Relaxed structures: Mg2C

In Mg2C, one Mg atom in 32 was replaced by Nb, Pd or W. All runs used one cell of 48 atoms, in which the atoms and the lattice relaxed.

Nb substituting for Mg in Mg2C (Fm-3m), 1 in 32, spin-polarized, relaxed in r2SCAN:
{"group": "I-43m", "cell": {"a": 10.86}, "sites": [["C", "8c", 0.1217, 0.1217, 0.8783], ["C", "24g", 0.1241, 0.3742, 0.6258], ["Mg", "6b", 0, 0, 0.5], ["Mg", "8c", 0.2463, 0.2463, 0.7537], ["Mg", "12d", 0, 0.25, 0.5], ["Mg", "12e", 0, 0, 0.2552], ["Mg", "24g", 0.0047, 0.2506, 0.2506], ["Nb", "2a", 0, 0, 0]]}

Nb substituting for Mg in Mg2C (Fm-3m), 1 in 32, spin-polarized, relaxed in PBEsol (doubtful):
{"group": "I-43m", "cell": {"a": 10.863}, "sites": [["C", "8c", 0.1154, 0.1154, 0.8846], ["C", "24g", 0.1236, 0.3731, 0.6269], ["Mg", "6b", 0, 0, 0.5], ["Mg", "8c", 0.2424, 0.2424, 0.7576], ["Mg", "12d", 0, 0.25, 0.5], ["Mg", "12e", 0, 0, 0.2578], ["Mg", "24g", 0.0097, 0.2513, 0.2513], ["Nb", "2a", 0, 0, 0]]}

Pd substituting for Mg in Mg2C (Fm-3m), 1 in 32, spin-polarized, relaxed in r2SCAN:
{"group": "I-43m", "cell": {"a": 10.845}, "sites": [["C", "8c", 0.1312, 0.1312, 0.8688], ["C", "24g", 0.1242, 0.1242, 0.3739], ["Mg", "6b", 0, 0, 0.5], ["Mg", "8c", 0.2459, 0.2459, 0.2459], ["Mg", "12d", 0, 0.25, 0.5], ["Mg", "12e", 0, 0, 0.2422], ["Mg", "24g", 0.0032, 0.251, 0.749], ["Pd", "2a", 0, 0, 0]]}

Pd substituting for Mg in Mg2C (Fm-3m), 1 in 32, spin-polarized, relaxed in PBEsol (doubtful):
{"group": "I-43m", "cell": {"a": 10.843}, "sites": [["C", "8c", 0.1305, 0.1305, 0.8695], ["C", "24g", 0.1241, 0.1241, 0.3739], ["Mg", "6b", 0, 0, 0.5], ["Mg", "8c", 0.2461, 0.2461, 0.2461], ["Mg", "12d", 0, 0.25, 0.5], ["Mg", "12e", 0, 0, 0.2417], ["Mg", "24g", 0.0032, 0.2508, 0.7492], ["Pd", "2a", 0, 0, 0]]}

W substituting for Mg in Mg2C (Fm-3m), 1 in 32, spin-polarized, relaxed in r2SCAN:
{"group": "I-43m", "cell": {"a": 10.844}, "sites": [["C", "8c", 0.1173, 0.1173, 0.8827], ["C", "24g", 0.1235, 0.3733, 0.6267], ["Mg", "6b", 0, 0, 0.5], ["Mg", "8c", 0.2424, 0.2424, 0.7576], ["Mg", "12d", 0, 0.25, 0.5], ["Mg", "12e", 0, 0, 0.2546], ["Mg", "24g", 0.0091, 0.2511, 0.2511], ["W", "2a", 0, 0, 0]]}

W substituting for Mg in Mg2C (Fm-3m), 1 in 32, spin-polarized, relaxed in PBEsol (doubtful):
{"group": "I-43m", "cell": {"a": 10.858}, "sites": [["C", "8c", 0.1126, 0.1126, 0.8874], ["C", "24g", 0.1231, 0.3724, 0.6276], ["Mg", "6b", 0, 0, 0.5], ["Mg", "8c", 0.2385, 0.2385, 0.7615], ["Mg", "12d", 0, 0.25, 0.5], ["Mg", "12e", 0, 0, 0.2564], ["Mg", "24g", 0.0132, 0.2519, 0.2519], ["W", "2a", 0, 0, 0]]}
